Relaxed surfaces of CaGeB2O6 (R-3c)

Miller indices refer to the conventional cell with roughly a = 4.7 Å, c = 31.8 Å. A slab's termination, or an adsorbate's site, needn't be the most stable one. Unless it was free, the lattice is the bulk crystal's, which may come from another functional.

A (01-18) slab (12 B, 6 Ca, 6 Ge and 36 O atoms), relaxed in r2SCAN:
60
Lattice="4.6948 0 0 0 15.1152 0 0 0 22.7544" pbc="T T F"
O 2.051 6.356 7.81
O 2.644 13.913 7.81
O 3.362 2.454 7.921
O 1.333 10.012 7.921
B 2.451 5.215 8.336
B 2.244 12.773 8.336
O 3.856 4.96 8.392
Ca 0.005 7.217 8.431
O 0.839 12.517 8.392
Ca 4.69 14.775 8.431
O 1.084 1.866 8.47
O 3.611 9.424 8.47
B 2.456 1.791 8.703
Ge 0.028 3.38 8.739
B 2.239 9.348 8.703
Ge 4.666 10.938 8.739
O 1.617 4.319 9.06
O 3.078 11.876 9.06
O 2.946 0.924 9.655
O 1.749 8.482 9.655
O 4.214 3.225 10.479
O 0.481 10.783 10.479
O 3.849 7.136 10.668
O 0.845 14.693 10.668
B 0.002 2.214 11.303
O 1.36 6.487 11.328
B 4.693 9.772 11.303
O 3.335 14.045 11.328
Ge 2.347 0.533 11.377
O 1.36 2.136 11.426
Ca 2.275 4.312 11.377
Ge 2.347 8.091 11.377
O 3.335 9.694 11.426
Ca 2.42 11.869 11.377
B 0.002 6.409 11.451
B 4.693 13.967 11.451
O 3.849 1.488 12.086
O 0.845 9.045 12.086
O 4.214 5.398 12.275
O 0.481 12.956 12.275
O 1.749 0.142 13.099
O 2.946 7.7 13.099
O 1.617 4.305 13.694
O 3.078 11.863 13.694
Ge 0.028 5.243 14.015
Ge 4.666 12.801 14.015
B 2.456 6.833 14.051
B 2.239 14.391 14.051
Ca 0.005 1.407 14.323
O 1.084 6.757 14.284
Ca 4.69 8.964 14.323
O 3.611 14.315 14.284
B 2.451 3.409 14.418
O 3.856 3.664 14.362
B 2.244 10.966 14.418
O 0.839 11.222 14.362
O 3.362 6.169 14.834
O 1.333 13.727 14.834
O 2.051 2.268 14.945
O 2.644 9.825 14.945

A (01-18) slab with H2O added as an adsorbate (24 B, 12 Ca, 12 Ge, 2 H and 73 O atoms), relaxed in r2SCAN with the first 72 atoms held:
123
Lattice="9.3896 0 0 0 15.1152 0 0 0 22.7544" pbc="T T F"
O 2.051 6.356 6.56
O 6.746 6.356 6.56
O 2.644 13.913 6.56
O 7.338 13.913 6.56
O 3.362 2.454 6.671
O 8.057 2.454 6.671
O 1.333 10.012 6.671
O 6.028 10.012 6.671
O 3.856 4.96 7.142
O 8.551 4.96 7.142
B 2.451 5.215 7.086
B 7.145 5.215 7.086
O 0.839 12.517 7.142
O 5.533 12.517 7.142
B 2.244 12.773 7.086
B 6.939 12.773 7.086
O 1.084 1.866 7.22
O 5.779 1.866 7.22
Ca 0.005 7.217 7.181
Ca 4.7 7.217 7.181
O 3.611 9.424 7.22
O 8.305 9.424 7.22
Ca 4.69 14.775 7.181
Ca 9.385 14.775 7.181
B 2.456 1.791 7.453
B 7.151 1.791 7.453
Ge 0.028 3.38 7.489
Ge 4.723 3.38 7.489
B 2.239 9.348 7.453
B 6.933 9.348 7.453
Ge 4.666 10.938 7.489
Ge 9.361 10.938 7.489
O 1.617 4.319 7.81
O 6.312 4.319 7.81
O 3.078 11.876 7.81
O 7.773 11.876 7.81
O 2.946 0.924 8.405
O 7.64 0.924 8.405
O 1.749 8.482 8.405
O 6.444 8.482 8.405
O 4.214 3.225 9.229
O 8.908 3.225 9.229
O 0.481 10.783 9.229
O 5.176 10.783 9.229
O 3.849 7.136 9.418
O 8.544 7.136 9.418
O 0.845 14.693 9.418
O 5.54 14.693 9.418
Ge 2.347 0.533 10.127
Ge 7.042 0.533 10.127
B 0.002 2.214 10.053
B 4.696 2.214 10.053
Ca 2.275 4.312 10.127
Ca 6.97 4.312 10.127
O 1.36 6.487 10.078
O 6.055 6.487 10.078
Ge 2.347 8.091 10.127
Ge 7.042 8.091 10.127
B 4.693 9.772 10.053
B 9.388 9.772 10.053
Ca 2.42 11.869 10.127
Ca 7.115 11.869 10.127
O 3.335 14.045 10.078
O 8.03 14.045 10.078
O 1.36 2.136 10.176
O 6.055 2.136 10.176
B 0.002 6.409 10.201
B 4.696 6.409 10.201
O 3.335 9.694 10.176
O 8.03 9.694 10.176
B 4.693 13.967 10.201
B 9.388 13.967 10.201
O 3.846 1.49 10.835
O 8.549 1.483 10.834
O 0.844 9.044 10.834
O 5.54 9.045 10.837
O 4.198 5.414 11.026
O 8.911 5.391 11.025
O 0.482 12.947 11.014
O 5.183 12.962 11.029
O 1.77 0.116 11.846
O 7.643 7.694 11.848
O 6.449 0.179 11.872
O 2.928 7.708 11.853
O 6.304 4.358 12.408
O 7.775 11.835 12.435
O 3.085 11.853 12.441
O 1.58 4.255 12.479
Ge 0.002 5.217 12.772
Ge 4.716 5.281 12.76
B 2.437 6.837 12.8
B 7.147 6.839 12.804
Ge 4.677 12.794 12.769
Ge 9.358 12.785 12.751
B 2.247 14.361 12.801
B 6.94 14.393 12.791
O 1.066 6.737 13.021
O 5.773 6.784 13.045
O 8.312 14.291 12.993
Ca 0.131 1.376 13.098
Ca 4.599 1.432 13.099
O 8.487 3.639 13.122
O 3.868 3.708 13.088
Ca 4.679 8.969 13.076
Ca 9.382 8.958 13.068
O 0.841 11.211 13.099
O 5.536 11.214 13.119
O 3.616 14.295 13.052
B 2.484 3.401 13.165
B 7.073 3.482 13.206
B 2.247 10.961 13.166
B 6.941 10.95 13.168
O 3.348 6.186 13.586
O 8.042 6.16 13.588
O 1.332 13.709 13.578
O 6.044 13.72 13.58
O 2.188 2.215 13.665
O 2.643 9.827 13.709
O 7.336 9.812 13.703
O 6.537 2.459 13.861
H 7.606 1.783 14.848
O 8.454 1.36 15.194
H 8.204 0.559 15.66

A (01-18) slab with H2O added as an adsorbate (24 B, 12 Ca, 12 Ge, 2 H and 73 O atoms), relaxed in r2SCAN with the first 72 atoms held:
123
Lattice="9.3896 0 0 0 15.1152 0 0 0 22.7544" pbc="T T F"
O 2.051 6.356 6.56
O 6.746 6.356 6.56
O 2.644 13.913 6.56
O 7.338 13.913 6.56
O 3.362 2.454 6.671
O 8.057 2.454 6.671
O 1.333 10.012 6.671
O 6.028 10.012 6.671
O 3.856 4.96 7.142
O 8.551 4.96 7.142
B 2.451 5.215 7.086
B 7.145 5.215 7.086
O 0.839 12.517 7.142
O 5.533 12.517 7.142
B 2.244 12.773 7.086
B 6.939 12.773 7.086
O 1.084 1.866 7.22
O 5.779 1.866 7.22
Ca 0.005 7.217 7.181
Ca 4.7 7.217 7.181
O 3.611 9.424 7.22
O 8.305 9.424 7.22
Ca 4.69 14.775 7.181
Ca 9.385 14.775 7.181
B 2.456 1.791 7.453
B 7.151 1.791 7.453
Ge 0.028 3.38 7.489
Ge 4.723 3.38 7.489
B 2.239 9.348 7.453
B 6.933 9.348 7.453
Ge 4.666 10.938 7.489
Ge 9.361 10.938 7.489
O 1.617 4.319 7.81
O 6.312 4.319 7.81
O 3.078 11.876 7.81
O 7.773 11.876 7.81
O 2.946 0.924 8.405
O 7.64 0.924 8.405
O 1.749 8.482 8.405
O 6.444 8.482 8.405
O 4.214 3.225 9.229
O 8.908 3.225 9.229
O 0.481 10.783 9.229
O 5.176 10.783 9.229
O 3.849 7.136 9.418
O 8.544 7.136 9.418
O 0.845 14.693 9.418
O 5.54 14.693 9.418
Ge 2.347 0.533 10.127
Ge 7.042 0.533 10.127
B 0.002 2.214 10.053
B 4.696 2.214 10.053
Ca 2.275 4.312 10.127
Ca 6.97 4.312 10.127
O 1.36 6.487 10.078
O 6.055 6.487 10.078
Ge 2.347 8.091 10.127
Ge 7.042 8.091 10.127
B 4.693 9.772 10.053
B 9.388 9.772 10.053
Ca 2.42 11.869 10.127
Ca 7.115 11.869 10.127
O 3.335 14.045 10.078
O 8.03 14.045 10.078
O 1.36 2.136 10.176
O 6.055 2.136 10.176
B 0.002 6.409 10.201
B 4.696 6.409 10.201
O 3.335 9.694 10.176
O 8.03 9.694 10.176
B 4.693 13.967 10.201
B 9.388 13.967 10.201
O 3.848 1.492 10.838
O 8.543 1.493 10.834
O 0.84 9.037 10.834
O 5.539 9.03 10.825
O 4.205 5.409 11.032
O 8.907 5.404 11.029
O 0.49 12.946 11.011
O 5.188 12.998 11.058
O 1.724 0.14 11.849
O 6.492 0.163 11.864
O 2.932 7.747 11.882
O 7.626 7.691 11.851
O 3.081 11.874 12.328
O 1.62 4.314 12.442
O 6.307 4.299 12.448
O 7.851 11.801 12.442
Ge 0.016 12.763 12.748
Ge 0.034 5.244 12.765
Ge 4.715 5.234 12.769
B 2.455 6.846 12.812
B 7.145 6.818 12.806
B 2.262 14.401 12.781
B 6.976 14.374 12.787
Ge 4.67 12.785 12.853
Ca 4.742 1.398 13.045
O 5.777 6.742 13.045
O 1.081 6.766 13.04
Ca 9.307 8.938 13.027
O 5.589 11.181 12.96
O 8.356 14.283 13.009
O 3.627 14.364 13.001
Ca 9.377 1.41 13.06
O 3.85 3.656 13.117
O 8.554 3.672 13.111
Ca 4.768 8.969 13.066
B 6.963 10.929 13.128
B 2.321 11.015 13.139
O 0.908 11.159 13.079
B 2.441 3.407 13.172
B 7.15 3.414 13.177
O 3.356 6.168 13.584
O 8.061 6.172 13.587
O 1.396 13.673 13.577
O 6.085 13.709 13.568
O 2.022 2.279 13.705
O 6.763 2.276 13.717
O 7.322 9.792 13.708
O 2.882 10.069 13.892
H 3.695 11.435 14.736
O 4.053 12.362 14.801
H 3.275 12.926 14.94

A (01-18) slab with NH3 added as an adsorbate (24 B, 12 Ca, 12 Ge, 3 H, 1 N and 72 O atoms), relaxed in r2SCAN with the first 72 atoms held:
124
Lattice="9.3896 0 0 0 15.1152 0 0 0 22.7544" pbc="T T F"
O 2.051 6.356 6.56
O 6.746 6.356 6.56
O 2.644 13.913 6.56
O 7.338 13.913 6.56
O 3.362 2.454 6.671
O 8.057 2.454 6.671
O 1.333 10.012 6.671
O 6.028 10.012 6.671
O 3.856 4.96 7.142
O 8.551 4.96 7.142
B 2.451 5.215 7.086
B 7.145 5.215 7.086
O 0.839 12.517 7.142
O 5.533 12.517 7.142
B 2.244 12.773 7.086
B 6.939 12.773 7.086
O 1.084 1.866 7.22
O 5.779 1.866 7.22
Ca 0.005 7.217 7.181
Ca 4.7 7.217 7.181
O 3.611 9.424 7.22
O 8.305 9.424 7.22
Ca 4.69 14.775 7.181
Ca 9.385 14.775 7.181
B 2.456 1.791 7.453
B 7.151 1.791 7.453
Ge 0.028 3.38 7.489
Ge 4.723 3.38 7.489
B 2.239 9.348 7.453
B 6.933 9.348 7.453
Ge 4.666 10.938 7.489
Ge 9.361 10.938 7.489
O 1.617 4.319 7.81
O 6.312 4.319 7.81
O 3.078 11.876 7.81
O 7.773 11.876 7.81
O 2.946 0.924 8.405
O 7.64 0.924 8.405
O 1.749 8.482 8.405
O 6.444 8.482 8.405
O 4.214 3.225 9.229
O 8.908 3.225 9.229
O 0.481 10.783 9.229
O 5.176 10.783 9.229
O 3.849 7.136 9.418
O 8.544 7.136 9.418
O 0.845 14.693 9.418
O 5.54 14.693 9.418
Ge 2.347 0.533 10.127
Ge 7.042 0.533 10.127
B 0.002 2.214 10.053
B 4.696 2.214 10.053
Ca 2.275 4.312 10.127
Ca 6.97 4.312 10.127
O 1.36 6.487 10.078
O 6.055 6.487 10.078
Ge 2.347 8.091 10.127
Ge 7.042 8.091 10.127
B 4.693 9.772 10.053
B 9.388 9.772 10.053
Ca 2.42 11.869 10.127
Ca 7.115 11.869 10.127
O 3.335 14.045 10.078
O 8.03 14.045 10.078
O 1.36 2.136 10.176
O 6.055 2.136 10.176
B 0.002 6.409 10.201
B 4.696 6.409 10.201
O 3.335 9.694 10.176
O 8.03 9.694 10.176
B 4.693 13.967 10.201
B 9.388 13.967 10.201
O 3.847 1.493 10.836
O 8.542 1.495 10.834
O 0.843 9.041 10.836
O 5.538 9.029 10.823
O 4.209 5.404 11.03
O 8.906 5.404 11.03
O 0.495 12.952 11.014
O 5.181 12.998 11.07
O 1.715 0.156 11.841
O 6.493 0.164 11.865
O 2.936 7.722 11.867
O 7.63 7.701 11.855
O 1.618 4.311 12.445
O 3.076 11.849 12.36
O 7.839 11.833 12.431
O 6.308 4.297 12.451
Ge 0.032 5.246 12.767
Ge 4.718 5.235 12.768
B 2.456 6.838 12.81
B 7.148 6.828 12.806
Ge 0.016 12.78 12.751
B 2.262 14.421 12.772
B 6.978 14.384 12.795
Ge 4.651 12.778 12.877
Ca 4.745 1.406 13.026
O 5.778 6.747 13.04
O 1.084 6.761 13.044
Ca 4.726 8.961 13.031
Ca 9.354 8.952 13.048
O 5.602 11.172 12.981
O 8.356 14.299 13.022
O 3.627 14.387 12.965
Ca 9.388 1.415 13.053
O 3.85 3.658 13.118
O 8.553 3.673 13.117
B 6.983 10.94 13.13
B 2.292 10.98 13.141
O 0.882 11.187 13.107
B 2.442 3.41 13.178
B 7.15 3.415 13.184
O 3.36 6.168 13.587
O 8.059 6.173 13.588
O 1.398 13.7 13.574
O 6.085 13.729 13.584
O 2.024 2.285 13.72
O 6.759 2.281 13.73
O 7.381 9.829 13.731
O 2.78 9.939 13.806
N 4.078 12.45 14.842
H 3.82 11.471 14.97
H 3.267 13.029 15.038
H 4.848 12.705 15.449

A (01-18) slab with NH3 added as an adsorbate (24 B, 12 Ca, 12 Ge, 3 H, 1 N and 72 O atoms), relaxed in r2SCAN with the first 72 atoms held:
124
Lattice="9.3896 0 0 0 15.1152 0 0 0 22.7544" pbc="T T F"
O 2.051 6.356 6.56
O 6.746 6.356 6.56
O 2.644 13.913 6.56
O 7.338 13.913 6.56
O 3.362 2.454 6.671
O 8.057 2.454 6.671
O 1.333 10.012 6.671
O 6.028 10.012 6.671
O 3.856 4.96 7.142
O 8.551 4.96 7.142
B 2.451 5.215 7.086
B 7.145 5.215 7.086
O 0.839 12.517 7.142
O 5.533 12.517 7.142
B 2.244 12.773 7.086
B 6.939 12.773 7.086
O 1.084 1.866 7.22
O 5.779 1.866 7.22
Ca 0.005 7.217 7.181
Ca 4.7 7.217 7.181
O 3.611 9.424 7.22
O 8.305 9.424 7.22
Ca 4.69 14.775 7.181
Ca 9.385 14.775 7.181
B 2.456 1.791 7.453
B 7.151 1.791 7.453
Ge 0.028 3.38 7.489
Ge 4.723 3.38 7.489
B 2.239 9.348 7.453
B 6.933 9.348 7.453
Ge 4.666 10.938 7.489
Ge 9.361 10.938 7.489
O 1.617 4.319 7.81
O 6.312 4.319 7.81
O 3.078 11.876 7.81
O 7.773 11.876 7.81
O 2.946 0.924 8.405
O 7.64 0.924 8.405
O 1.749 8.482 8.405
O 6.444 8.482 8.405
O 4.214 3.225 9.229
O 8.908 3.225 9.229
O 0.481 10.783 9.229
O 5.176 10.783 9.229
O 3.849 7.136 9.418
O 8.544 7.136 9.418
O 0.845 14.693 9.418
O 5.54 14.693 9.418
Ge 2.347 0.533 10.127
Ge 7.042 0.533 10.127
B 0.002 2.214 10.053
B 4.696 2.214 10.053
Ca 2.275 4.312 10.127
Ca 6.97 4.312 10.127
O 1.36 6.487 10.078
O 6.055 6.487 10.078
Ge 2.347 8.091 10.127
Ge 7.042 8.091 10.127
B 4.693 9.772 10.053
B 9.388 9.772 10.053
Ca 2.42 11.869 10.127
Ca 7.115 11.869 10.127
O 3.335 14.045 10.078
O 8.03 14.045 10.078
O 1.36 2.136 10.176
O 6.055 2.136 10.176
B 0.002 6.409 10.201
B 4.696 6.409 10.201
O 3.335 9.694 10.176
O 8.03 9.694 10.176
B 4.693 13.967 10.201
B 9.388 13.967 10.201
O 3.847 1.49 10.835
O 8.546 1.485 10.833
O 0.845 9.045 10.835
O 5.54 9.045 10.837
O 4.203 5.411 11.026
O 8.911 5.394 11.027
O 0.482 12.95 11.018
O 5.18 12.959 11.027
O 1.767 0.124 11.849
O 7.644 7.697 11.848
O 6.445 0.163 11.863
O 2.933 7.706 11.853
O 6.318 4.355 12.418
O 7.774 11.841 12.437
O 3.083 11.851 12.442
O 1.595 4.27 12.469
Ge 0.01 5.224 12.772
Ge 4.727 5.273 12.76
B 2.445 6.835 12.802
B 7.15 6.842 12.806
Ge 4.673 12.794 12.767
Ge 9.358 12.79 12.754
B 2.245 14.369 12.802
B 6.937 14.391 12.794
O 1.075 6.741 13.029
O 5.777 6.783 13.046
O 3.615 14.297 13.05
O 8.308 14.296 13.01
Ca 0.102 1.386 13.101
Ca 4.633 1.428 13.088
O 3.874 3.701 13.095
O 8.51 3.651 13.139
Ca 4.677 8.969 13.07
Ca 9.382 8.958 13.066
O 0.839 11.213 13.104
O 5.535 11.214 13.118
B 2.484 3.408 13.168
B 7.092 3.455 13.199
B 2.245 10.962 13.169
B 6.941 10.954 13.169
O 3.357 6.184 13.586
O 8.051 6.174 13.591
O 1.334 13.71 13.579
O 6.039 13.719 13.582
O 2.163 2.239 13.688
O 2.641 9.827 13.712
O 7.34 9.818 13.707
O 6.588 2.396 13.803
H 7.812 1.678 15.264
N 8.717 1.236 15.444
H 8.547 0.31 15.815
H 9.197 1.767 16.159

A (01-18) slab (24 B, 12 Ca, 12 Ge and 72 O atoms), relaxed in HSE06+D4 with the first 72 atoms held:
120
Lattice="9.3896 0 0 0 15.1152 0 0 0 22.7544" pbc="T T F"
O 2.051 6.356 6.56
O 6.746 6.356 6.56
O 2.644 13.913 6.56
O 7.338 13.913 6.56
O 3.362 2.454 6.671
O 8.057 2.454 6.671
O 1.333 10.012 6.671
O 6.028 10.012 6.671
O 3.856 4.96 7.142
O 8.551 4.96 7.142
B 2.451 5.215 7.086
B 7.145 5.215 7.086
O 0.839 12.517 7.142
O 5.533 12.517 7.142
B 2.244 12.773 7.086
B 6.939 12.773 7.086
O 1.084 1.866 7.22
O 5.779 1.866 7.22
Ca 0.005 7.217 7.181
Ca 4.7 7.217 7.181
O 3.611 9.424 7.22
O 8.305 9.424 7.22
Ca 4.69 14.775 7.181
Ca 9.385 14.775 7.181
B 2.456 1.791 7.453
B 7.151 1.791 7.453
Ge 0.028 3.38 7.489
Ge 4.723 3.38 7.489
B 2.239 9.348 7.453
B 6.933 9.348 7.453
Ge 4.666 10.938 7.489
Ge 9.361 10.938 7.489
O 1.617 4.319 7.81
O 6.312 4.319 7.81
O 3.078 11.876 7.81
O 7.773 11.876 7.81
O 2.946 0.924 8.405
O 7.64 0.924 8.405
O 1.749 8.482 8.405
O 6.444 8.482 8.405
O 4.214 3.225 9.229
O 8.908 3.225 9.229
O 0.481 10.783 9.229
O 5.176 10.783 9.229
O 3.849 7.136 9.418
O 8.544 7.136 9.418
O 0.845 14.693 9.418
O 5.54 14.693 9.418
Ge 2.347 0.533 10.127
Ge 7.042 0.533 10.127
B 0.002 2.214 10.053
B 4.696 2.214 10.053
Ca 2.275 4.312 10.127
Ca 6.97 4.312 10.127
O 1.36 6.487 10.078
O 6.055 6.487 10.078
Ge 2.347 8.091 10.127
Ge 7.042 8.091 10.127
B 4.693 9.772 10.053
B 9.388 9.772 10.053
Ca 2.42 11.869 10.127
Ca 7.115 11.869 10.127
O 3.335 14.045 10.078
O 8.03 14.045 10.078
O 1.36 2.136 10.176
O 6.055 2.136 10.176
B 0.002 6.409 10.201
B 4.696 6.409 10.201
O 3.335 9.694 10.176
O 8.03 9.694 10.176
B 4.693 13.967 10.201
B 9.388 13.967 10.201
O 3.851 1.487 10.829
O 8.546 1.487 10.829
O 0.843 9.044 10.829
O 5.538 9.044 10.829
O 4.211 5.399 11.014
O 8.906 5.399 11.014
O 0.483 12.956 11.014
O 5.178 12.956 11.014
O 1.766 0.14 11.845
O 6.461 0.14 11.845
O 2.929 7.698 11.845
O 7.623 7.698 11.845
O 1.601 4.3 12.431
O 6.295 4.3 12.431
O 3.094 11.858 12.431
O 7.789 11.858 12.431
Ge 0.019 5.232 12.748
Ge 4.713 5.232 12.748
Ge 4.676 12.789 12.748
Ge 9.371 12.789 12.748
B 2.444 6.821 12.786
B 7.139 6.821 12.786
B 2.251 14.379 12.786
B 6.945 14.379 12.786
O 1.077 6.74 13.023
O 5.772 6.74 13.023
O 3.618 14.298 13.023
O 8.313 14.298 13.023
Ca 0.012 1.395 13.06
Ca 4.707 1.395 13.06
O 3.838 3.658 13.085
O 8.533 3.658 13.085
Ca 4.682 8.952 13.06
Ca 9.377 8.952 13.06
O 0.857 11.215 13.085
O 5.552 11.215 13.085
B 2.436 3.408 13.152
B 7.131 3.408 13.152
B 2.259 10.965 13.152
B 6.953 10.965 13.152
O 3.356 6.157 13.557
O 8.051 6.157 13.557
O 1.339 13.715 13.557
O 6.034 13.715 13.557
O 2.027 2.28 13.689
O 6.722 2.28 13.689
O 2.668 9.837 13.689
O 7.362 9.837 13.689

A (01-18) slab with H2O added as an adsorbate (24 B, 12 Ca, 12 Ge, 2 H and 73 O atoms), relaxed in HSE06+D4 with the first 72 atoms held:
123
Lattice="9.3896 0 0 0 15.1152 0 0 0 22.7544" pbc="T T F"
O 2.051 6.356 6.56
O 6.746 6.356 6.56
O 2.644 13.913 6.56
O 7.338 13.913 6.56
O 3.362 2.454 6.671
O 8.057 2.454 6.671
O 1.333 10.012 6.671
O 6.028 10.012 6.671
O 3.856 4.96 7.142
O 8.551 4.96 7.142
B 2.451 5.215 7.086
B 7.145 5.215 7.086
O 0.839 12.517 7.142
O 5.533 12.517 7.142
B 2.244 12.773 7.086
B 6.939 12.773 7.086
O 1.084 1.866 7.22
O 5.779 1.866 7.22
Ca 0.005 7.217 7.181
Ca 4.7 7.217 7.181
O 3.611 9.424 7.22
O 8.305 9.424 7.22
Ca 4.69 14.775 7.181
Ca 9.385 14.775 7.181
B 2.456 1.791 7.453
B 7.151 1.791 7.453
Ge 0.028 3.38 7.489
Ge 4.723 3.38 7.489
B 2.239 9.348 7.453
B 6.933 9.348 7.453
Ge 4.666 10.938 7.489
Ge 9.361 10.938 7.489
O 1.617 4.319 7.81
O 6.312 4.319 7.81
O 3.078 11.876 7.81
O 7.773 11.876 7.81
O 2.946 0.924 8.405
O 7.64 0.924 8.405
O 1.749 8.482 8.405
O 6.444 8.482 8.405
O 4.214 3.225 9.229
O 8.908 3.225 9.229
O 0.481 10.783 9.229
O 5.176 10.783 9.229
O 3.849 7.136 9.418
O 8.544 7.136 9.418
O 0.845 14.693 9.418
O 5.54 14.693 9.418
Ge 2.347 0.533 10.127
Ge 7.042 0.533 10.127
B 0.002 2.214 10.053
B 4.696 2.214 10.053
Ca 2.275 4.312 10.127
Ca 6.97 4.312 10.127
O 1.36 6.487 10.078
O 6.055 6.487 10.078
Ge 2.347 8.091 10.127
Ge 7.042 8.091 10.127
B 4.693 9.772 10.053
B 9.388 9.772 10.053
Ca 2.42 11.869 10.127
Ca 7.115 11.869 10.127
O 3.335 14.045 10.078
O 8.03 14.045 10.078
O 1.36 2.136 10.176
O 6.055 2.136 10.176
B 0.002 6.409 10.201
B 4.696 6.409 10.201
O 3.335 9.694 10.176
O 8.03 9.694 10.176
B 4.693 13.967 10.201
B 9.388 13.967 10.201
O 3.847 1.49 10.829
O 8.55 1.482 10.827
O 0.842 9.043 10.828
O 5.538 9.043 10.83
O 4.195 5.417 11.016
O 8.91 5.393 11.015
O 0.484 12.949 11.004
O 5.184 12.963 11.019
O 1.782 0.115 11.842
O 7.631 7.693 11.845
O 6.461 0.177 11.867
O 2.915 7.709 11.851
O 6.29 4.358 12.393
O 7.79 11.83 12.423
O 3.099 11.852 12.429
O 1.566 4.253 12.468
Ge 4.709 5.277 12.744
Ge 9.366 12.777 12.734
Ge 9.384 5.211 12.754
B 2.429 6.83 12.788
B 7.139 6.83 12.792
Ge 4.684 12.788 12.752
B 2.256 14.353 12.788
B 6.948 14.384 12.776
O 1.062 6.725 13.012
O 5.77 6.772 13.037
O 3.62 14.283 13.043
O 8.316 14.275 12.981
Ca 0.133 1.366 13.086
Ca 4.593 1.434 13.087
B 2.475 3.406 13.149
O 8.472 3.64 13.092
O 3.854 3.711 13.062
Ca 4.677 8.963 13.067
Ca 9.378 8.951 13.057
O 0.857 11.209 13.074
O 5.551 11.214 13.093
B 7.062 3.487 13.186
B 2.26 10.967 13.154
B 6.952 10.954 13.155
O 3.345 6.181 13.565
O 8.039 6.153 13.566
O 1.336 13.701 13.555
O 6.048 13.712 13.556
O 2.179 2.226 13.653
O 2.663 9.843 13.705
O 7.352 9.826 13.698
O 6.523 2.472 13.845
H 7.582 1.785 14.817
O 8.422 1.35 15.158
H 8.17 0.557 15.63

A (01-18) slab with NH3 added as an adsorbate (24 B, 12 Ca, 12 Ge, 3 H, 1 N and 72 O atoms), relaxed in HSE06+D4 with the first 72 atoms held:
124
Lattice="9.3896 0 0 0 15.1152 0 0 0 22.7544" pbc="T T F"
O 2.051 6.356 6.56
O 6.746 6.356 6.56
O 2.644 13.913 6.56
O 7.338 13.913 6.56
O 3.362 2.454 6.671
O 8.057 2.454 6.671
O 1.333 10.012 6.671
O 6.028 10.012 6.671
O 3.856 4.96 7.142
O 8.551 4.96 7.142
B 2.451 5.215 7.086
B 7.145 5.215 7.086
O 0.839 12.517 7.142
O 5.533 12.517 7.142
B 2.244 12.773 7.086
B 6.939 12.773 7.086
O 1.084 1.866 7.22
O 5.779 1.866 7.22
Ca 0.005 7.217 7.181
Ca 4.7 7.217 7.181
O 3.611 9.424 7.22
O 8.305 9.424 7.22
Ca 4.69 14.775 7.181
Ca 9.385 14.775 7.181
B 2.456 1.791 7.453
B 7.151 1.791 7.453
Ge 0.028 3.38 7.489
Ge 4.723 3.38 7.489
B 2.239 9.348 7.453
B 6.933 9.348 7.453
Ge 4.666 10.938 7.489
Ge 9.361 10.938 7.489
O 1.617 4.319 7.81
O 6.312 4.319 7.81
O 3.078 11.876 7.81
O 7.773 11.876 7.81
O 2.946 0.924 8.405
O 7.64 0.924 8.405
O 1.749 8.482 8.405
O 6.444 8.482 8.405
O 4.214 3.225 9.229
O 8.908 3.225 9.229
O 0.481 10.783 9.229
O 5.176 10.783 9.229
O 3.849 7.136 9.418
O 8.544 7.136 9.418
O 0.845 14.693 9.418
O 5.54 14.693 9.418
Ge 2.347 0.533 10.127
Ge 7.042 0.533 10.127
B 0.002 2.214 10.053
B 4.696 2.214 10.053
Ca 2.275 4.312 10.127
Ca 6.97 4.312 10.127
O 1.36 6.487 10.078
O 6.055 6.487 10.078
Ge 2.347 8.091 10.127
Ge 7.042 8.091 10.127
B 4.693 9.772 10.053
B 9.388 9.772 10.053
Ca 2.42 11.869 10.127
Ca 7.115 11.869 10.127
O 3.335 14.045 10.078
O 8.03 14.045 10.078
O 1.36 2.136 10.176
O 6.055 2.136 10.176
B 0.002 6.409 10.201
B 4.696 6.409 10.201
O 3.335 9.694 10.176
O 8.03 9.694 10.176
B 4.693 13.967 10.201
B 9.388 13.967 10.201
O 3.848 1.493 10.829
O 8.543 1.494 10.827
O 0.842 9.039 10.828
O 5.536 9.027 10.816
O 4.208 5.406 11.02
O 8.904 5.406 11.02
O 0.496 12.953 11.003
O 5.183 12.999 11.059
O 1.724 0.153 11.837
O 6.507 0.162 11.861
O 2.922 7.72 11.864
O 7.617 7.701 11.852
O 3.09 11.844 12.339
O 1.605 4.307 12.431
O 6.295 4.296 12.438
O 7.854 11.833 12.421
Ge 0.024 5.236 12.75
Ge 0.025 12.772 12.734
Ge 4.711 5.226 12.75
B 2.448 6.827 12.796
B 7.14 6.818 12.792
B 2.269 14.409 12.756
B 6.989 14.375 12.781
Ge 4.661 12.769 12.855
Ca 0.001 1.406 13.042
Ca 4.745 1.392 13.015
O 1.08 6.745 13.035
O 5.774 6.734 13.031
Ca 9.354 8.938 13.038
Ca 4.721 8.951 13.018
O 5.619 11.168 12.956
O 8.362 14.286 13.014
O 3.631 14.374 12.95
O 3.836 3.655 13.088
O 8.538 3.671 13.092
B 6.997 10.946 13.12
B 2.304 10.982 13.118
O 0.899 11.18 13.072
B 2.432 3.412 13.16
B 7.138 3.418 13.169
O 1.404 13.686 13.55
O 3.358 6.159 13.563
O 8.056 6.165 13.564
O 6.091 13.719 13.559
O 2.011 2.295 13.708
O 6.741 2.294 13.721
O 7.403 9.846 13.73
O 2.799 9.955 13.794
N 4.089 12.439 14.807
H 3.829 11.46 14.925
H 3.276 13.017 15.001
H 4.857 12.69 15.416
